Relaxed structures from a DFT study of these cases:
- Al on Ga's site with added F near the interface of amorphous Al2O3 on amorphous InGaZnO4
- Al on Ga's site near the interface of amorphous Al2O3 on amorphous InGaZnO4

They can include metastable forms and reference structures, such as a clean host or a free molecule. Learned potentials proposed many of the starting structures, and made any amorphous part.

A periodic cell (Al53FGa19In20O158Zn20, net moment 1 μB), relaxed in r2SCAN:
271
Lattice="11 0 0 0 11 0 0 0 25.6374" pbc="T T T"
O 7.587 9.481 0.222
O 0.29 9.92 0.243
Ga 8.314 3.753 0.31
In 2.583 3.957 0.493
Zn 6.971 0.251 0.709
Zn 3.563 0.55 0.696
O 5.724 7.183 0.662
In 9.425 9.099 1.048
Ga 5.705 5.298 1.074
O 8.985 5.333 1.079
In 3.595 7.52 1.082
O 1.408 7.728 1.138
O 5.854 3.233 1.176
In 10.964 6.151 1.17
O 3.851 5.389 1.321
O 3.086 2.214 1.644
O 9.098 2.669 1.606
Zn 0.001 2.898 1.642
O 3.353 9.822 1.602
O 0.412 0.975 1.742
Zn 1.477 9.656 1.843
O 0.94 4.479 2.17
O 5.826 0.299 2.361
O 8.782 10.623 2.442
O 9.639 7.552 2.524
Ga 5.799 2.131 2.578
O 6.407 5.562 2.859
Zn 8.451 5.826 2.93
Ga 10.355 0.319 3.081
O 4.312 7.707 3.081
Ga 2.838 2.045 3.439
Zn 8.86 2.897 3.503
O 0.384 9.742 3.474
In 4.27 9.893 3.499
O 1.048 6.727 3.683
O 7.166 2.119 3.817
O 4.591 2.707 3.883
Zn 4.977 4.722 3.952
Ga 1.327 4.886 3.961
Ga 10.732 7.991 3.956
In 7.374 10.945 4.128
O 2.903 0.383 4.164
O 9.368 4.578 4.234
Zn 2.877 7.125 4.249
O 1.613 3.02 4.348
In 6.052 7.344 4.275
O 10.098 1.488 4.476
O 3.193 5.197 4.55
O 6.029 9.406 4.46
O 7.941 6.929 4.997
Zn 1.58 10.204 5.011
O 2.933 8.848 5.086
Ga 5.702 2.462 5.496
O 6.161 4.269 5.517
O 8.772 10.101 5.469
Zn 0.113 2.981 5.648
O 10.668 8.16 5.751
O 6.56 0.923 5.917
O 0.839 4.941 5.881
In 8.302 5.021 5.941
O 5.019 6.842 6.066
In 2.773 4.102 6.385
In 9.763 0.583 6.489
O 4.117 2.39 6.567
In 8.687 8.28 6.594
Zn 0.293 6.57 6.723
O 0.82 10.787 6.7
In 3.859 8.317 6.894
Zn 2.7 0.97 7.032
O 9.705 2.671 7.006
O 1.475 2.577 7.159
O 4.101 10.435 7.229
Zn 5.646 5.401 7.288
O 9.418 6.324 7.358
O 1.738 7.709 7.584
In 6.323 10.874 7.647
O 7.011 8.865 7.733
O 7.442 4.463 7.757
Ga 0.791 9.316 7.85
O 8.409 0.455 8.137
O 3.977 4.558 8.051
In 8.073 2.599 8.496
Ga 4.364 2.73 8.528
O 10.079 9.035 8.519
O 6.057 1.955 8.591
In 0.227 3.094 8.783
Zn 8.546 5.546 8.986
O 4.17 8.373 8.992
O 3.269 1.199 9.052
O 5.896 6.144 9.134
Ga 3.83 10.268 9.127
O 1.92 9.789 9.313
O 10.929 1.146 9.461
In 6.279 8.158 9.549
O 9.424 3.845 9.646
Zn 2.22 7.649 9.568
O 5.62 10.507 9.732
In 9.334 -0.001 9.986
O 1.681 3.913 9.999
Zn 1.611 0.551 10.075
Ga 4.61 5.302 10.147
Ga 9.977 7.93 10.073
O 8.305 7.101 10.155
O 4.507 3.417 10.349
O 0.457 6.92 10.338
Zn 6.061 1.357 10.503
O 8.026 1.564 10.574
O 3.167 6.431 10.71
Ga 2.864 3.022 11.193
O 9.965 9.457 11.187
In 1.185 5.332 11.58
O 2.184 1.389 11.675
In 9.164 2.877 11.736
O 5.95 8.607 11.671
O 5.43 5.916 11.805
O 3.393 9.307 11.806
Zn 7.512 6.264 11.877
Ga 4.277 7.484 11.922
O 5.228 1.236 12.219
O 10.968 3.628 12.249
Zn 4.933 10.376 12.223
O 8.137 4.585 12.444
O 2.833 4.254 12.529
O 10.105 1.027 12.716
O 8.439 7.95 12.918
Ga 0.93 1.235 13.007
Ga 9.949 9.045 12.997
Al 6.883 8.643 13.226
Zn 4.399 4.935 13.349
Ga 2.334 9.07 13.32
O 0.601 8.249 13.406
O 3.334 7.324 13.485
O 0.547 5.587 13.606
Ga 5.928 2.034 13.683
O 7.785 2.188 13.742
F 6.121 7.229 13.798
O 1.534 10.711 13.877
O 5.863 3.837 14.003
Al 0.062 3.96 14.048
O 6.288 10.076 14.012
Al 7.736 4.077 14.088
O 0.969 2.458 14.332
O 9.518 9.949 14.532
Al 0.608 6.941 14.627
In 9.315 1.08 14.768
O 9.434 3.788 14.847
O 3.078 9.177 15.125
O 7.421 5.519 15.174
O 4.087 5.609 15.324
Al 3.579 7.438 15.326
O 5.337 1.393 15.356
O 10.152 7.203 15.561
Al 1.903 10.393 15.632
Al 6.204 10.847 15.614
O 1.938 6.716 15.716
O 5.471 7.519 15.762
O 3.069 3.326 15.858
Al 5.76 5.632 15.95
Al 9.808 8.952 15.968
Al 1.402 2.47 16.082
O 0.673 4.226 16.058
Al 2.446 4.986 16.074
Al 8.613 6.46 16.128
O 7.83 0.282 16.199
O 2.217 0.936 16.316
Al 4.598 2.692 16.427
O 8.181 8.242 16.365
O 0.43 9.62 16.382
O 10.528 1.848 16.47
Al 9.832 3.554 16.673
O 5.715 4.056 16.867
O 5.565 9.762 16.861
Al 6.585 8.244 17.075
O 8.075 2.793 17.238
O 8.984 5.119 17.248
O 3.892 7.643 17.354
O 6.747 6.329 17.486
Al 7.299 4.315 17.665
O 2.707 10.123 17.73
Al 7.899 1.126 17.764
O 4.294 1.846 17.93
O 2.518 5.173 17.853
Al 4.181 9.3 17.864
O 1.545 2.541 18.069
Al 0.954 9.549 18.103
Al 2.621 1.001 18.158
Al 2.7 6.821 18.394
O 10.34 3.481 18.514
O 1.362 7.915 18.586
O 10.196 9.068 18.65
O 6.512 0.519 18.686
Al 10.888 1.76 18.66
Al 1.177 4.259 18.673
O 0.863 0.181 18.848
O 9.322 0.79 18.759
O 6.809 8.478 18.813
O 0.159 5.713 18.959
Al 9.492 5.002 19.25
Al 7.249 6.741 19.234
Al 10.706 7.413 19.331
O 7.505 4.683 19.394
O 8.978 6.788 19.397
Al 5.115 1.477 19.488
O 4.572 9.317 19.648
Al 9.477 10.297 19.697
Al 6.394 9.965 19.842
O 3.328 0.854 19.915
O 3.471 6.704 19.98
O 1.922 4.203 20.365
O 5.962 6.356 20.392
O 0.457 1.902 20.465
O 5.977 2.769 20.474
O 7.997 10.196 20.569
Al 0.987 0.184 20.736
Al 6.167 4.584 20.812
Al 4.862 7.741 20.765
O 5.561 0.325 20.908
O 2.064 9.731 20.869
O 9.801 4.665 20.982
Al 3.757 10.434 20.975
Al 2.971 5.443 21.098
O 0.119 7.454 21.056
O 10.449 10.377 21.12
Al 1.323 2.97 21.499
O 6.218 8.756 21.495
O 4.402 4.551 21.666
Al 6.603 1.629 21.832
Al 0.082 5.752 21.849
Al 1.674 8.155 21.802
O 3.631 8.246 22.019
O 1.853 6.263 22.187
Al 7.603 9.6 22.181
O 8.268 2.318 22.261
O 7.201 4.833 22.322
Al 8.873 4.161 22.406
O 2.72 2.43 22.516
O 1.018 0.465 22.554
O 0.491 3.97 22.66
O 3.877 10.907 22.789
Al 4.162 3.345 22.935
Al 10.623 10.238 22.897
O 6.998 0.091 23.041
O 9.08 9.066 23.02
O 5.624 2.372 23.147
O 9.81 5.915 23.126
Al 2.487 0.839 23.329
O 0.786 8.857 23.296
O 5.041 6.437 23.611
Al 4.165 7.909 23.646
Al 6.594 5.754 23.717
Al 9.302 7.446 23.779
Al 5.36 10.825 23.772
Al 8.706 1.703 23.883
O 10.009 0.527 24.204
O 9.327 3.523 24.204
O 7.597 7.158 24.199
Al 0.11 3.945 24.342
O 5.377 9.117 24.269
O 4.077 3.474 24.698
O 2.848 8.049 24.775
O 2.16 0.536 24.989
Al 5.727 2.636 25.036
Al 1.064 8.398 25.027
O 6.712 4.604 25.101
O 7.515 1.948 25.197
O 1.009 5.163 25.218
O 10.286 7.665 25.243
Al 6.579 8.216 25.21
O 5.21 0.808 25.256
O 0.6 2.586 25.351
Al 0.453 0.754 25.513

A periodic cell (Al53FGa19In20O158Zn20, net moment 1 μB), relaxed in r2SCAN:
271
Lattice="11 0 0 0 11 0 0 0 25.6374" pbc="T T T"
O 7.578 9.486 0.229
O 0.289 9.928 0.246
Ga 8.307 3.765 0.314
In 2.579 3.959 0.486
Zn 6.949 0.258 0.682
Zn 3.555 0.557 0.688
O 5.717 7.192 0.663
Ga 5.698 5.306 1.075
O 8.975 5.342 1.1
In 3.588 7.523 1.075
O 1.401 7.73 1.138
In 9.419 9.101 1.051
O 5.848 3.238 1.176
In 10.957 6.156 1.179
O 3.844 5.395 1.315
O 3.081 2.222 1.646
O 9.091 2.677 1.61
Zn 10.995 2.906 1.64
O 3.352 9.822 1.591
O 0.415 0.983 1.744
Zn 1.476 9.654 1.846
O 0.933 4.481 2.194
O 5.828 0.3 2.355
O 9.645 7.558 2.539
O 8.798 10.617 2.457
Ga 5.807 2.132 2.579
O 6.397 5.561 2.866
Zn 8.451 5.826 2.957
Ga 10.37 0.318 3.087
O 4.303 7.709 3.084
Ga 2.838 2.048 3.442
Zn 8.863 2.896 3.51
O 0.403 9.744 3.497
In 4.28 9.893 3.483
O 1.05 6.733 3.71
O 7.172 2.106 3.821
O 4.596 2.698 3.892
Zn 4.981 4.711 3.969
Ga 1.335 4.889 3.981
Ga 10.734 8 3.975
O 2.912 0.377 4.142
In 7.376 10.937 4.122
O 9.358 4.569 4.264
Zn 2.874 7.136 4.265
In 6.037 7.333 4.281
O 1.639 3.021 4.396
O 10.117 1.491 4.484
O 6.031 9.398 4.463
O 3.202 5.205 4.568
O 7.928 6.905 5.002
Zn 1.612 10.215 5.026
O 2.96 8.854 5.113
Ga 5.691 2.442 5.511
O 6.158 4.248 5.533
O 8.768 10.083 5.465
Zn 0.122 2.995 5.692
O 10.646 8.148 5.776
O 6.566 0.912 5.931
O 0.847 4.939 5.903
In 8.277 5 5.967
O 5.045 6.839 6.105
In 2.788 4.082 6.396
In 9.769 0.575 6.464
O 4.12 2.357 6.601
In 8.657 8.256 6.587
Zn 0.274 6.56 6.743
O 0.838 10.79 6.717
In 3.883 8.317 6.92
O 9.707 2.659 7.031
Zn 2.703 0.966 7.111
O 1.481 2.59 7.236
Zn 5.638 5.409 7.346
O 4.12 10.419 7.29
O 9.392 6.311 7.396
O 1.742 7.714 7.585
In 6.335 10.828 7.646
O 7.412 4.433 7.788
O 7.027 8.819 7.783
Ga 0.815 9.324 7.873
O 8.42 0.427 8.1
O 3.988 4.537 8.055
In 8.049 2.551 8.495
Ga 4.392 2.723 8.575
O 10.112 9.066 8.588
O 6.048 1.883 8.67
In 0.205 3.073 8.846
Zn 8.483 5.534 9.028
O 4.182 8.344 9.036
O 3.307 1.176 9.114
O 5.934 6.145 9.221
Ga 3.868 10.243 9.197
O 1.944 9.782 9.344
O 10.946 1.111 9.507
Zn 2.262 7.654 9.548
O 9.376 3.806 9.675
In 6.302 8.179 9.666
O 5.698 10.382 9.755
In 9.356 10.907 9.924
Zn 1.636 0.537 10.125
O 1.593 3.913 10.146
Ga 9.993 7.909 10.099
O 8.318 7.101 10.202
Ga 4.689 5.305 10.272
O 0.502 6.941 10.326
O 4.476 3.449 10.382
O 8.04 1.445 10.549
Zn 6.091 1.171 10.583
O 3.203 6.442 10.73
Ga 2.87 3.015 11.258
O 9.797 9.385 11.261
In 1.363 5.475 11.602
O 2.219 1.373 11.717
In 9.005 2.854 11.707
O 5.441 5.916 11.935
O 3.401 9.351 11.905
Zn 7.499 6.34 11.958
Ga 4.266 7.545 11.959
O 5.935 8.444 11.973
O 5.207 1.3 12.25
O 10.887 3.308 12.368
O 8.232 4.654 12.404
O 2.826 4.256 12.593
Zn 4.841 10.447 12.717
O 10.173 1.136 12.773
Ga 9.777 8.887 13.044
Ga 1.017 1.202 13.086
O 8.267 7.793 13.185
O 0.517 8.139 13.314
Ga 2.23 9.019 13.33
Zn 4.37 4.992 13.418
O 3.273 7.218 13.45
O 0.386 5.478 13.475
O 7.805 2.244 13.589
Ga 5.93 2.167 13.668
Al 6.708 8.477 13.674
O 1.484 10.654 13.914
O 5.939 3.975 13.961
Al 7.805 4.133 14.039
O 6.528 10.175 13.968
Al 0.071 3.87 14.137
O 1.097 2.452 14.365
Al 0.574 6.833 14.544
O 9.589 9.964 14.496
F 4.283 10.917 14.601
In 9.195 1.065 14.792
O 9.427 3.692 14.868
O 7.557 5.605 15.049
O 5.855 7.652 15.106
O 2.86 8.991 15.136
Al 3.566 7.398 15.307
O 5.613 1.71 15.45
O 4.188 5.687 15.372
Al 5.976 10.945 15.488
O 1.924 6.586 15.593
O 10.203 7.202 15.555
Al 1.962 10.396 15.66
Al 5.906 5.76 15.801
O 3.118 3.364 15.865
Al 9.891 8.98 15.943
O 0.667 4.215 16.019
Al 1.439 2.471 16.117
Al 2.47 4.976 16.097
Al 8.639 6.523 16.142
O 7.744 0.264 16.153
O 2.251 0.951 16.342
O 8.292 8.322 16.382
O 0.447 9.681 16.414
O 10.551 1.837 16.492
Al 4.672 2.823 16.469
Al 9.818 3.522 16.688
O 5.501 9.756 16.744
O 5.78 4.198 16.823
Al 6.603 8.335 16.864
O 8.088 2.751 17.235
O 8.951 5.108 17.211
O 6.761 6.503 17.3
O 3.926 7.613 17.263
Al 7.326 4.262 17.636
Al 7.867 1.073 17.716
O 2.742 10.12 17.712
Al 4.204 9.259 17.828
O 4.313 1.949 17.947
O 2.497 5.19 17.859
O 1.552 2.573 18.065
Al 0.984 9.563 18.116
Al 2.651 1.026 18.157
Al 2.742 6.844 18.357
O 10.329 3.492 18.509
Al 10.878 1.755 18.614
O 1.382 7.909 18.555
O 6.477 0.513 18.658
O 9.308 0.772 18.722
Al 1.156 4.277 18.686
O 6.772 8.557 18.681
O 10.242 9.086 18.682
O 0.891 0.204 18.843
O 0.127 5.725 18.939
Al 7.218 6.84 19.102
Al 9.46 5.035 19.227
O 7.482 4.723 19.327
O 8.951 6.827 19.318
Al 10.71 7.428 19.305
Al 5.126 1.502 19.482
O 4.561 9.318 19.631
Al 9.474 10.302 19.686
Al 6.386 9.98 19.79
O 3.35 0.869 19.896
O 3.47 6.721 19.962
O 5.967 6.398 20.298
O 0.447 1.922 20.446
O 1.899 4.229 20.371
O 5.997 2.798 20.463
O 7.986 10.184 20.538
Al 0.97 0.207 20.727
Al 4.857 7.758 20.742
Al 6.176 4.631 20.765
O 5.57 0.342 20.897
O 2.053 9.752 20.859
O 9.77 4.705 20.962
O 0.11 7.465 21.037
Al 3.755 10.446 20.953
Al 2.962 5.467 21.083
O 10.429 10.414 21.121
Al 1.304 2.982 21.493
O 6.212 8.757 21.476
O 4.404 4.582 21.642
Al 6.604 1.653 21.821
Al 0.068 5.771 21.831
Al 1.663 8.172 21.789
O 3.622 8.255 22.006
O 1.842 6.278 22.179
Al 7.592 9.61 22.154
O 8.267 2.342 22.262
O 7.193 4.867 22.296
Al 8.867 4.187 22.398
O 1.012 0.489 22.547
O 2.713 2.458 22.506
O 0.454 3.976 22.65
O 3.872 10.923 22.771
Al 4.163 3.373 22.915
Al 10.613 10.257 22.891
O 6.997 0.103 23.028
O 9.066 9.08 23.011
O 5.621 2.392 23.136
O 9.804 5.932 23.119
Al 2.486 0.86 23.316
O 0.774 8.872 23.289
O 5.035 6.45 23.61
Al 4.156 7.921 23.634
Al 6.587 5.765 23.707
Al 9.292 7.463 23.773
Al 5.355 10.837 23.751
Al 8.703 1.72 23.881
O 10.006 0.541 24.206
O 9.315 3.543 24.214
O 7.591 7.166 24.201
Al 0.098 3.956 24.339
O 5.369 9.13 24.261
O 4.073 3.49 24.684
O 2.839 8.056 24.768
O 2.157 0.552 24.978
Al 5.721 2.651 25.026
Al 1.055 8.406 25.021
O 6.704 4.612 25.096
O 5.2 0.819 25.24
O 7.507 1.957 25.194
O 0.998 5.166 25.226
O 10.277 7.674 25.242
Al 6.569 8.225 25.204
O 0.594 2.597 25.351
Al 0.451 0.762 25.51

A periodic cell (Al53FGa19In20O158Zn20, charge +1), relaxed in r2SCAN:
271
Lattice="11 0 0 0 11 0 0 0 25.6374" pbc="T T T"
O 7.584 9.483 0.229
Ga 8.317 3.752 0.309
O 0.292 9.921 0.254
In 2.588 3.951 0.49
Zn 6.965 0.255 0.708
Zn 3.566 0.537 0.686
O 5.731 7.186 0.693
Ga 5.705 5.295 1.088
O 8.982 5.329 1.099
In 3.594 7.51 1.089
O 1.403 7.72 1.149
In 9.419 9.096 1.058
O 5.856 3.23 1.188
In 10.957 6.15 1.167
O 3.851 5.381 1.334
O 3.095 2.206 1.646
O 9.09 2.666 1.617
Zn 10.994 2.902 1.637
O 3.351 9.815 1.612
O 0.417 0.98 1.75
Zn 1.472 9.642 1.854
O 0.931 4.481 2.185
O 5.832 0.302 2.379
O 9.617 7.553 2.549
O 8.776 10.623 2.458
Ga 5.787 2.135 2.595
O 6.39 5.541 2.896
Zn 8.443 5.817 2.948
Ga 10.35 0.324 3.079
O 4.287 7.688 3.108
Ga 2.823 2.035 3.434
Zn 8.831 2.893 3.504
O 0.373 9.739 3.491
In 4.267 9.877 3.509
O 1.015 6.73 3.728
O 7.136 2.13 3.867
O 4.572 2.707 3.907
Zn 4.951 4.71 3.977
Ga 1.309 4.885 3.973
Ga 10.701 8.001 3.986
In 7.35 10.931 4.13
O 2.91 0.377 4.168
O 9.34 4.564 4.261
Zn 2.84 7.133 4.267
In 6.025 7.316 4.305
O 1.62 3.015 4.375
O 10.081 1.487 4.484
O 6.022 9.375 4.465
O 3.174 5.203 4.587
Zn 1.585 10.212 5.003
O 7.904 6.894 5.054
O 2.929 8.845 5.125
Ga 5.666 2.423 5.518
O 8.725 10.084 5.493
Zn 0.075 2.968 5.643
O 6.113 4.246 5.596
O 10.618 8.157 5.793
O 6.488 0.866 5.929
O 0.802 4.914 5.892
In 8.306 4.989 5.989
O 5.015 6.825 6.136
In 2.732 4.05 6.376
In 9.707 0.594 6.478
O 4.075 2.354 6.61
In 8.623 8.262 6.621
Zn 0.251 6.538 6.727
O 0.777 10.793 6.679
O 9.636 2.697 7.005
In 3.816 8.283 6.95
Zn 2.648 0.907 7.074
O 1.431 2.545 7.175
Zn 5.652 5.38 7.317
O 4.083 10.375 7.302
O 9.392 6.303 7.408
O 1.681 7.694 7.567
In 6.285 10.805 7.667
O 7.399 4.486 7.824
O 6.987 8.801 7.832
Ga 0.71 9.294 7.777
O 8.361 0.457 8.121
O 3.937 4.536 8.067
In 8.015 2.582 8.536
O 10.013 9.076 8.532
O 6.014 1.89 8.633
Ga 4.313 2.629 8.553
In 0.179 3.075 8.78
O 3.211 1.105 9.07
Zn 8.56 5.528 9.053
O 4.095 8.319 9.075
O 5.761 6.117 9.184
Ga 3.794 10.209 9.223
O 1.818 9.75 9.283
O 10.872 1.145 9.496
Zn 2.047 7.725 9.568
O 9.392 3.818 9.672
In 6.238 8.122 9.684
O 5.625 10.406 9.776
Ga 4.294 5.231 9.945
O 1.614 3.927 10.007
In 9.281 10.961 9.956
Zn 1.544 0.493 10.093
Ga 9.899 7.986 10.077
O 8.269 7.085 10.23
O 4.36 3.344 10.321
O 0.315 6.907 10.295
Zn 6.043 1.252 10.539
O 8.003 1.534 10.581
O 2.903 6.429 10.636
Ga 2.762 3.004 11.21
O 9.801 9.445 11.253
In 1.089 5.37 11.559
O 2.111 1.375 11.667
O 4.95 5.704 11.658
O 3.335 9.36 11.738
In 9.184 2.787 11.763
Ga 4.118 7.468 11.806
O 5.821 8.416 11.835
Zn 8.08 6.391 12.114
O 5.209 1.157 12.236
O 10.969 3.639 12.27
O 8.249 4.564 12.438
Zn 5.034 10.242 12.361
O 2.753 4.245 12.576
O 10.121 1.023 12.765
Ga 0.941 1.212 13.061
Ga 9.861 9.11 13.101
O 8.372 7.994 13.211
Zn 4.375 4.915 13.347
F 6.398 6.514 13.282
Ga 2.337 9.117 13.305
O 0.58 8.309 13.383
O 3.35 7.372 13.454
Ga 5.93 2.045 13.632
O 0.46 5.649 13.581
O 7.792 2.19 13.688
Al 6.621 8.234 13.669
O 5.899 3.861 13.932
O 1.59 10.738 13.923
O 6.238 9.966 14.024
Al 0.105 3.994 14.089
Al 7.785 4.057 14.077
O 1.049 2.5 14.317
Al 0.656 7.003 14.611
O 9.607 10.022 14.655
In 9.317 1.124 14.811
O 9.476 3.69 14.848
O 3.182 9.225 15.084
O 7.59 5.489 15.176
O 5.345 1.422 15.307
O 4.186 5.69 15.289
Al 3.72 7.505 15.306
O 5.801 7.624 15.332
O 2.027 6.761 15.649
O 10.257 7.246 15.631
Al 6.192 10.858 15.566
Al 2.018 10.421 15.667
O 3.127 3.401 15.818
Al 5.89 5.731 15.807
O 0.716 4.274 16.005
Al 1.471 2.52 16.075
Al 2.511 5.056 16.054
Al 8.709 6.509 16.148
Al 9.898 8.989 16.076
O 7.802 0.345 16.168
O 2.307 0.996 16.304
Al 4.655 2.745 16.385
O 8.267 8.269 16.424
O 0.55 9.639 16.39
O 10.605 1.873 16.498
Al 9.864 3.563 16.686
O 5.787 4.105 16.741
O 5.576 9.775 16.813
Al 6.574 8.241 16.938
O 8.122 2.822 17.236
O 9.039 5.146 17.258
O 3.975 7.657 17.296
O 6.747 6.373 17.395
Al 7.323 4.358 17.599
Al 7.911 1.15 17.747
O 2.782 10.161 17.699
O 2.53 5.222 17.831
O 4.359 1.929 17.909
Al 4.241 9.301 17.852
Al 2.694 1.057 18.137
O 1.602 2.587 18.05
Al 1.041 9.579 18.101
Al 2.774 6.871 18.35
O 10.39 3.511 18.508
Al 10.931 1.775 18.613
O 1.413 7.939 18.588
O 10.237 9.097 18.578
O 6.533 0.537 18.669
O 9.353 0.801 18.719
Al 1.212 4.29 18.669
O 6.772 8.499 18.73
O 0.919 0.208 18.833
O 0.178 5.74 18.976
Al 9.493 5.032 19.226
Al 7.246 6.789 19.166
O 7.507 4.732 19.336
Al 10.733 7.447 19.288
O 8.99 6.834 19.355
Al 5.164 1.521 19.466
O 4.585 9.345 19.647
Al 9.504 10.308 19.654
Al 6.416 9.976 19.798
O 3.385 0.904 19.881
O 3.506 6.727 19.953
O 0.482 1.921 20.441
O 1.942 4.224 20.357
O 5.992 6.391 20.368
O 6.014 2.806 20.468
O 8.025 10.175 20.526
Al 1.003 0.207 20.72
Al 6.194 4.623 20.789
Al 4.881 7.767 20.754
O 5.598 0.354 20.891
O 2.108 9.773 20.864
Al 3.8 10.496 20.947
O 9.788 4.698 20.964
O 0.139 7.486 21.027
Al 2.994 5.47 21.07
O 10.476 10.37 21.086
Al 1.336 2.988 21.487
O 6.228 8.78 21.485
O 4.417 4.58 21.66
Al 6.617 1.658 21.826
Al 0.076 5.765 21.831
Al 1.709 8.194 21.794
O 3.638 8.221 22.024
O 1.843 6.285 22.142
Al 7.62 9.617 22.152
O 8.285 2.333 22.257
O 7.212 4.852 22.316
Al 8.881 4.171 22.401
O 1.022 0.483 22.54
O 2.728 2.448 22.51
O 0.483 3.982 22.643
O 3.898 10.927 22.771
Al 4.175 3.366 22.927
Al 10.634 10.249 22.877
O 7.021 0.104 23.031
O 9.092 9.076 23.001
O 5.637 2.39 23.144
O 9.818 5.941 23.109
Al 2.497 0.848 23.317
O 0.799 8.87 23.288
Al 6.603 5.755 23.723
O 5.048 6.437 23.651
Al 4.17 7.907 23.655
Al 9.3 7.463 23.777
Al 5.378 10.828 23.762
Al 8.71 1.703 23.878
O 10.02 0.531 24.197
O 9.334 3.536 24.207
O 7.603 7.162 24.211
Al 0.118 3.942 24.334
O 5.378 9.122 24.274
O 4.083 3.478 24.695
O 2.847 8.045 24.782
O 2.165 0.532 24.977
Al 5.732 2.642 25.036
Al 1.065 8.403 25.027
O 6.716 4.604 25.111
O 7.522 1.954 25.197
O 1.011 5.158 25.22
O 10.287 7.671 25.243
Al 6.575 8.214 25.219
O 5.218 0.808 25.252
O 0.606 2.585 25.352
Al 0.46 0.751 25.51
